Relaxed crystal structures

Ag3BO3 (R32), relaxed in HSE06:
{"group": "R32", "cell": {"a": 9.977, "c": 3.527}, "sites": [["Ag", "9d", 0.4959, 0, 0], ["B", "3a", 0, 0, 0], ["O", "9d", 0.1374, 0, 0]]}

Ag3BO3 (R-3c), relaxed in HSE06:
{"group": "R-3c", "cell": {"a": 9.8, "c": 14.265}, "sites": [["Ag", "36f", 0.0007, 0.4993, 0.1257], ["B", "12c", 0, 0, 0.124], ["O", "36f", 0.0019, 0.1414, 0.1239]]}

Ag2B4O7 (I41cd), relaxed in HSE06:
{"group": "I4_1cd", "cell": {"a": 10.179, "c": 10.883}, "sites": [["Ag", "16b", 0.1396, 0.1441, 0.838], ["B", "16b", 0.1685, 0.0593, 0.1582], ["B", "16b", 0.9612, 0.1123, 0.0422], ["O", "16b", 0.2771, 0.0925, 0.2237], ["O", "16b", 0.0775, 0.1506, 0.1201], ["O", "16b", 0.1454, 0.9297, 0.1277], ["O", "8a", 0, 0, -0.0337]]}

Ag3B5O9 (P-6m2), relaxed in r2SCAN:
{"group": "P-6m2", "cell": {"a": 6.55, "c": 6.459}, "sites": [["Ag", "3k", 0.1549, 0.8451, 0.5], ["B", "3j", 0.1246, 0.8754, 0], ["B", "2h", "1/3", "2/3", 0.1896], ["O", "3j", 0.8783, 0.1217, 0], ["O", "6n", 0.2116, 0.7884, 0.1882]]}

Ag2B4O7 (Fdd2), relaxed in HSE06:
{"group": "Fdd2", "cell": {"a": 14.345, "b": 14.85, "c": 10.553}, "sites": [["Ag", "16b", 0.0015, 0.1293, 0], ["Ag", "16b", 0.0541, 0.2469, 0.7354], ["B", "16b", 0.0417, 0.4318, 0.1731], ["B", "16b", 0.0573, 0.1081, 0.3346], ["B", "16b", 0.0759, 0.463, 0.7162], ["B", "16b", 0.1131, 0.058, 0.7907], ["O", "8a", 0, 0, 0.137], ["O", "8a", 0, 0, 0.5957], ["O", "16b", 0.028, 0.0994, 0.7724], ["O", "16b", 0.0351, 0.3912, 0.7988], ["O", "16b", 0.0683, 0.3489, 0.1077], ["O", "16b", 0.0955, 0.1806, 0.3934], ["O", "16b", 0.1118, 0.0364, 0.2986], ["O", "16b", 0.1226, 0.4719, 0.2444]]}

AgB3O5 (Pna21), relaxed in r2SCAN:
{"group": "Pna2_1", "cell": {"a": 9.022, "b": 7.612, "c": 5.288}, "sites": [["Ag", "4a", 0.0421, 0.5602, 0.31], ["B", "4a", 0.9968, 0.128, 0.3326], ["B", "4a", 0.2562, 0.216, 0.2253], ["B", "4a", 0.1896, 0.9102, 0.3624], ["O", "4a", 0.1015, 0.2546, 0.2917], ["O", "4a", 0.7741, 0.2558, -0.0533], ["O", "4a", -0.0424, 1.044, -0.13], ["O", "4a", 0.2942, 0.0305, 0.2905], ["O", "4a", 0.1493, 0.8362, 0.8613]]}

AgB3O5 (Pna21), relaxed in HSE06:
{"group": "Pna2_1", "cell": {"a": 9.016, "b": 7.519, "c": 5.625}, "sites": [["Ag", "4a", 0.0403, 0.5571, 0.31], ["B", "4a", 0.9955, 0.1285, 0.2962], ["B", "4a", 0.2552, 0.216, 0.1896], ["B", "4a", 0.1891, 0.9112, 0.3403], ["O", "4a", 0.1001, 0.2551, 0.2492], ["O", "4a", 0.7743, 0.2541, 0.9287], ["O", "4a", 0.9578, 0.0428, 0.8456], ["O", "4a", 0.2919, 0.0282, 0.2541], ["O", "4a", 0.1505, 0.8368, 0.8178]]}

Ag3B5O9 (C2), relaxed in HSE06:
{"group": "C2", "cell": {"a": 11.954, "b": 5.809, "c": 6.707, "beta": 124.73}, "sites": [["Ag", "4c", 0.1283, 0.365, 0.0207], ["Ag", "2b", 0, 0.5219, 0.5], ["B", "2a", 0, -0.09, 0], ["B", "4c", 0.9157, 0.0046, 0.5614], ["B", "4c", 0.7734, 0.7776, 0.6525], ["O", "4c", -0.0114, 0.0606, 0.8171], ["O", "4c", 0.8776, 0.7606, 0.893], ["O", "4c", 0.7962, 0.8558, 0.4871], ["O", "4c", 0.855, 0.2165, 0.4145], ["O", "2b", 0, -0.1089, 0.5]]}

AgZn2O(BO3) (Pbca), relaxed in HSE06:
{"group": "Pbca", "cell": {"a": 12.508, "b": 13.96, "c": 4.962}, "sites": [["Ag", "8c", 0.3591, 0.1725, 0.7574], ["Zn", "8c", 0.0323, 0.1778, 0.2698], ["Zn", "8c", 0.2657, 0.0725, 0.2627], ["B", "8c", 0.1365, 0.1183, 0.7815], ["O", "8c", 0.0701, 0.1822, 0.6563], ["O", "8c", 0.1366, 0.1094, 0.0567], ["O", "8c", 0.2062, 0.0606, 0.6373], ["O", "8c", 0.3816, 0.1602, 0.2569]]}
